Relaxed surfaces of Sc6Ni2Pd (P-3m1)

Miller indices refer to the conventional cell with roughly a = 8.6 Å, c = 21.2 Å. A slab's termination, or an adsorbate's site, needn't be the most stable one. Unless it was free, the lattice is the bulk crystal's, which may come from another functional.

A (11-23) slab (48 Ni, 24 Pd and 144 Sc atoms), relaxed in r2SCAN with the first 78 atoms held:
216
Lattice="14.8761 0 0 7.438 24.9006 0 0 0 25.7384" pbc="T T F"
Sc 11.486 3.492 10.939
Sc 13.954 11.639 10.868
Sc 16.43 19.982 10.901
Sc 20.157 23.451 11.125
Sc 14.876 6.896 11.152
Sc 17.033 15.241 11.179
Sc 0.922 2.153 11.436
Sc 3.391 10.299 11.365
Sc 5.884 18.71 11.403
Ni 1.643 4.907 11.643
Ni 2.479 7.678 11.625
Pd 4.959 15.959 11.613
Pd 4.093 13.149 11.667
Ni 6.499 21.224 11.678
Sc 6.518 4.949 11.837
Sc 5.598 8.018 11.83
Sc 6.516 11.07 11.809
Sc 8.999 13.163 11.782
Sc 8.068 16.328 11.836
Sc 8.992 19.42 11.832
Sc 11.472 21.536 11.838
Sc 4.048 2.904 11.912
Ni 10.724 8.135 11.901
Ni 7.438 24.679 11.867
Sc 10.56 24.706 11.883
Pd 15.624 24.768 11.921
Ni 12.999 16.627 12.017
Ni 13.937 20.685 12.571
Sc 15.533 9.483 12.716
Sc 16.437 12.588 12.734
Sc 8.516 22.485 12.723
Sc 13.031 1.326 12.803
Ni 9.081 4.185 12.838
Sc 13.956 4.377 12.785
Pd 11.531 12.479 12.775
Sc 13.798 14.274 12.777
Sc 17.983 17.88 12.775
Sc 18.91 20.971 12.772
Sc 12.397 9.825 12.923
Sc 3.719 5.785 12.989
Sc 11.157 5.785 12.989
Sc 14.876 18.235 12.989
Sc 9.917 1.744 13.056
Ni 13.233 7.385 13.141
Sc 8.358 7.193 13.194
Sc 9.283 10.243 13.176
Sc 10.842 15.499 13.206
Sc 11.769 18.59 13.204
Sc 15.954 22.196 13.201
Sc 13.315 23.883 13.245
Pd 18.221 23.992 13.204
Sc 6.781 2.087 13.263
Sc 6.36 13.985 13.256
Ni 15.815 15.786 13.408
Ni 16.753 19.844 13.962
Ni 11.59 3.435 14.078
Sc 1.84 3.552 14.149
Sc 15.796 6.62 14.141
Sc 3.391 8.666 14.067
Pd 14.129 11.703 14.058
Sc 4.316 11.765 14.096
Ni 7.438 11.791 14.112
Sc 18.28 14.934 14.141
Sc 5.884 17.051 14.147
Sc 6.808 20.143 14.143
Sc 0.922 0.5 14.17
Sc 20.753 23.307 14.197
Ni 5.795 6.663 14.336
Ni 8.377 15.246 14.301
Pd 10.783 23.322 14.312
Ni 4.959 3.891 14.354
Pd 9.917 20.512 14.366
Sc 6.516 9.417 14.543
Sc 4.048 1.27 14.613
Sc 8.992 17.76 14.576
Sc 7.438 4.674 14.827
Sc 12.719 21.23 14.8
Sc 9.595 13.019 14.854
Sc 5.575 0.746 7.5
Sc 7.449 9.112 7.565
Sc 9.604 17.493 7.584
Sc 8.404 4.605 7.699
Sc 10.759 12.461 7.7
Sc 13.211 20.911 7.694
Sc 14.572 6.962 8.036
Sc 13.76 13.396 8.138
Ni 7.576 2.128 8.249
Sc 10.312 2.208 8.218
Sc 12.967 10.223 8.22
Pd 11.496 15.36 8.174
Sc 16.572 15.396 8.191
Pd 12.343 18.192 8.199
Sc 15.33 18.569 8.209
Sc 16.138 21.718 8.23
Ni 13.911 23.345 8.233
Sc 11.472 5.184 8.265
Ni 9.924 9.919 8.326
Sc 18.775 23.812 8.335
Ni 9.078 7.146 8.377
Pd 0.797 2.078 8.681
Ni 3.461 10.314 8.888
Ni 5.984 18.712 8.938
Ni 20.937 23.061 8.86
Sc 5.068 12.198 9.039
Sc 6.26 16.267 9.041
Sc 3.706 7.789 9.095
Sc 15.811 24.767 9.12
Sc 5.634 3.544 9.195
Sc 2.528 4.119 9.192
Sc 8.127 11.661 9.209
Sc 9.034 14.833 9.176
Sc 10.546 20.039 9.241
Sc 11.473 23.264 9.167
Sc 6.571 6.633 9.269
Pd 18.84 14.716 9.285
Sc 7.517 20.792 9.322
Pd 3.479 1.343 9.456
Ni 16.525 6.428 9.54
Sc 11.484 7.928 9.472
Sc 15.877 9.374 9.549
Ni 5.937 9.591 9.494
Sc 16.821 12.44 9.506
Sc 19.277 20.825 9.512
Sc 13.293 1.203 9.552
Sc 14.271 4.274 9.613
Sc 18.364 17.737 9.551
Ni 8.39 17.982 9.558
Sc 8.401 24.289 9.558
Sc 13.865 16.185 9.68
Ni 14.941 13.973 10.219
Ni 9.458 22.092 10.345
Ni 4.218 5.631 10.42
Sc 8.451 8.815 10.437
Sc 10.859 10.882 10.429
Pd 6.722 13.896 10.405
Ni 15.939 17.494 10.368
Sc 5.839 0.661 10.537
Pd 10.742 0.685 10.51
Sc 8.333 2.774 10.54
Sc 9.327 5.775 10.493
Sc 11.745 13.967 10.454
Sc 10.878 17.133 10.464
Sc 13.335 19.285 10.51
Ni 13.421 9.147 10.612
Sc 14.185 22.388 10.551
Pd 17.312 22.726 10.556
Ni 12.416 5.855 10.66
Sc 10.847 8.101 15.023
Sc 13.337 16.459 15.038
Sc 15.785 24.792 15.079
Ni 8.819 2.376 15.337
Ni 9.879 5.778 15.285
Pd 11.534 10.888 15.423
Pd 12.406 13.759 15.37
Sc 15.569 14.081 15.44
Sc 11.444 0.678 15.545
Sc 13.817 2.754 15.527
Sc 12.988 5.787 15.475
Sc 13.989 8.8 15.455
Sc 16.436 17.191 15.456
Ni 13.804 18.957 15.548
Sc 18.88 19.352 15.53
Sc 18.002 22.496 15.512
Ni 3.173 5.964 15.595
Sc 16.489 10.896 15.571
Pd 8.092 22.579 15.631
Ni 5.371 14.422 15.695
Ni 14.801 22.498 15.729
Ni 6.626 18.487 16.208
Sc 15.863 20.283 16.244
Ni 1.632 1.945 16.252
Pd 4.148 10.186 16.295
Sc 6.45 2.183 16.438
Sc 10.716 3.661 16.375
Ni 5.81 5.133 16.434
Sc 8.087 7.304 16.377
Sc 9.029 10.395 16.426
Sc 6.507 12.212 16.377
Sc 11.423 18.697 16.425
Sc 10.501 15.611 16.456
Sc 12.954 24.021 16.481
Sc 7.421 15.578 16.6
Sc 4.971 7.425 16.75
Pd 10.937 21.728 16.696
Sc 3.785 3.804 16.832
Sc 15.691 4.828 16.792
Sc 16.697 7.941 16.798
Sc 13.81 11.746 16.763
Sc 19.251 16.525 16.839
Sc 14.199 0 16.867
Sc 18.308 13.237 16.856
Sc 8.703 20.198 16.873
Sc 20.696 21.612 16.871
Sc 9.862 24.202 16.855
Ni 8.917 17.729 17.034
Ni 3.989 1.245 17.089
Ni 8.833 13.336 17.155
Pd 6.687 9.488 17.318
Ni 12.181 1.802 17.614
Ni 12.98 4.397 17.564
Sc 10.875 6.358 17.702
Sc 11.956 9.394 17.732
Ni 14.64 9.51 17.726
Sc 10.981 12.646 17.732
Ni 15.709 13.155 17.749
Sc 13.554 14.752 17.715
Sc 14.409 17.889 17.723
Pd 17.232 18.337 17.747
Sc 9.343 1.345 17.75
Sc 13.186 21.052 17.8
Pd 18.067 21.162 17.785
Sc 15.974 23.069 17.823
Sc 7.768 4.602 17.943
Sc 13.914 7.036 18.187
Sc 16.498 15.549 18.199
Sc 18.94 24 18.242

A (10-10) slab (32 Ni, 16 Pd and 96 Sc atoms), relaxed in r2SCAN with the first 57 atoms held:
144
Lattice="8.5887 0 0 0 21.3089 0 0 0 29.7761" pbc="T T F"
Sc 4.294 6.743 11.774
Sc 4.294 11.965 11.77
Ni 4.294 19.429 11.807
Sc 4.294 3.499 12.086
Ni 0 9.74 12.409
Sc 0 14.078 12.409
Pd 0 18.649 12.409
Sc 4.294 0.414 13.037
Sc 4.294 16.344 13.051
Ni 4.294 9.207 13.215
Sc 1.601 2.229 13.333
Sc 6.987 2.229 13.333
Sc 1.578 7.631 13.32
Sc 7.01 7.631 13.32
Pd 1.5 16.272 13.275
Pd 7.089 16.272 13.275
Sc 2.147 10.654 13.648
Sc 6.442 10.654 13.648
Pd 2.795 5.037 14.022
Pd 5.794 5.037 14.022
Sc 2.716 13.677 13.977
Sc 5.873 13.677 13.977
Sc 2.693 19.08 13.964
Sc 5.896 19.08 13.964
Ni 0 12.102 14.082
Sc 0 4.965 14.246
Sc 0 20.894 14.26
Pd 4.294 2.66 14.888
Sc 4.294 7.231 14.888
Ni 4.294 11.569 14.888
Sc 0 17.81 15.211
Ni 0 1.88 15.49
Sc 0 9.343 15.527
Sc 0 14.566 15.523
Ni 2.846 9.207 15.725
Ni 5.743 9.207 15.725
Sc 2.691 0.414 15.814
Sc 5.898 0.414 15.814
Sc 2.703 16.344 15.807
Sc 5.885 16.344 15.807
Sc 1.868 3.499 16.289
Sc 6.721 3.499 16.289
Sc 1.597 6.743 16.445
Sc 6.991 6.743 16.445
Sc 1.594 11.965 16.447
Sc 6.995 11.965 16.447
Ni 1.626 19.429 16.429
Ni 6.963 19.429 16.429
Pd 4.294 5.037 16.62
Sc 4.294 13.677 16.71
Sc 4.294 19.08 16.737
Sc 0 0 17.367
Ni 0 4.934 17.367
Sc 4.294 10.654 17.367
Ni 0 16.375 17.367
Sc 4.294 2.229 17.998
Sc 4.294 7.631 18.024
Sc 0 7.729 7.55
Sc 4.294 18.433 7.678
Pd 0 2.482 7.857
Sc 4.294 9.449 7.981
Sc 4.294 14.529 8.099
Sc 1.801 0.453 8.324
Sc 6.788 0.453 8.324
Sc 1.774 16.55 8.465
Sc 6.814 16.55 8.465
Ni 1.79 9.181 8.589
Ni 6.799 9.181 8.589
Sc 2.479 3.587 8.656
Sc 6.109 3.587 8.656
Ni 2.353 19.209 8.905
Ni 6.236 19.209 8.905
Ni 4.294 1.876 9.055
Pd 0 5.252 9.099
Sc 2.662 6.768 9.089
Sc 5.927 6.768 9.089
Sc 2.676 11.89 9.067
Sc 5.913 11.89 9.067
Sc 0 13.749 9.373
Sc 0 19.174 9.474
Ni 4.294 16.486 9.566
Sc 4.294 20.791 9.802
Ni 4.294 4.887 9.917
Sc 0 10.48 9.924
Sc 0 2.228 10.478
Pd 0 16.222 10.535
Sc 0 7.554 10.61
Ni 2.652 1.902 10.747
Ni 5.937 1.902 10.747
Sc 2.711 14.574 10.795
Sc 5.877 14.574 10.795
Sc 2.731 9.33 10.898
Sc 5.858 9.33 10.898
Sc 2.432 17.833 11.062
Sc 6.156 17.833 11.062
Sc 1.612 4.912 11.45
Sc 6.977 4.912 11.45
Ni 1.417 12.12 11.426
Ni 7.172 12.12 11.426
Sc 1.643 20.958 11.476
Sc 6.946 20.958 11.476
Pd 4.294 16.428 18.096
Sc 1.602 14.571 18.295
Sc 6.987 14.571 18.295
Ni 1.69 1.847 18.374
Ni 6.899 1.847 18.374
Sc 1.603 9.365 18.36
Sc 6.985 9.365 18.36
Sc 1.803 17.864 18.409
Sc 6.785 17.864 18.409
Sc 2.717 4.958 18.891
Sc 5.871 4.958 18.891
Ni 2.783 12.177 18.998
Ni 5.806 12.177 18.998
Sc 2.684 20.888 18.977
Sc 5.905 20.888 18.977
Sc 0 3.433 19.334
Sc 0 6.713 19.282
Sc 0 11.96 19.284
Ni 0 19.291 19.705
Ni 4.294 9.547 19.844
Sc 4.294 14.275 19.76
Pd 4.294 18.741 20.025
Ni 0 9.328 20.426
Sc 0 16.293 20.392
Sc 0 0.326 20.537
Pd 2.687 16.305 20.548
Pd 5.902 16.305 20.548
Sc 2.657 2.338 20.698
Sc 5.931 2.338 20.698
Sc 2.68 7.542 20.73
Sc 5.909 7.542 20.73
Ni 4.294 12.244 20.987
Pd 1.46 4.959 21.199
Pd 7.129 4.959 21.199
Sc 2.387 10.646 21.21
Sc 6.202 10.646 21.21
Sc 1.869 18.842 21.328
Sc 6.72 18.842 21.328
Sc 1.759 13.657 21.44
Sc 6.829 13.657 21.44
Sc 4.294 21.087 21.65
Sc 4.294 4.871 21.679
Ni 0 11.729 21.719
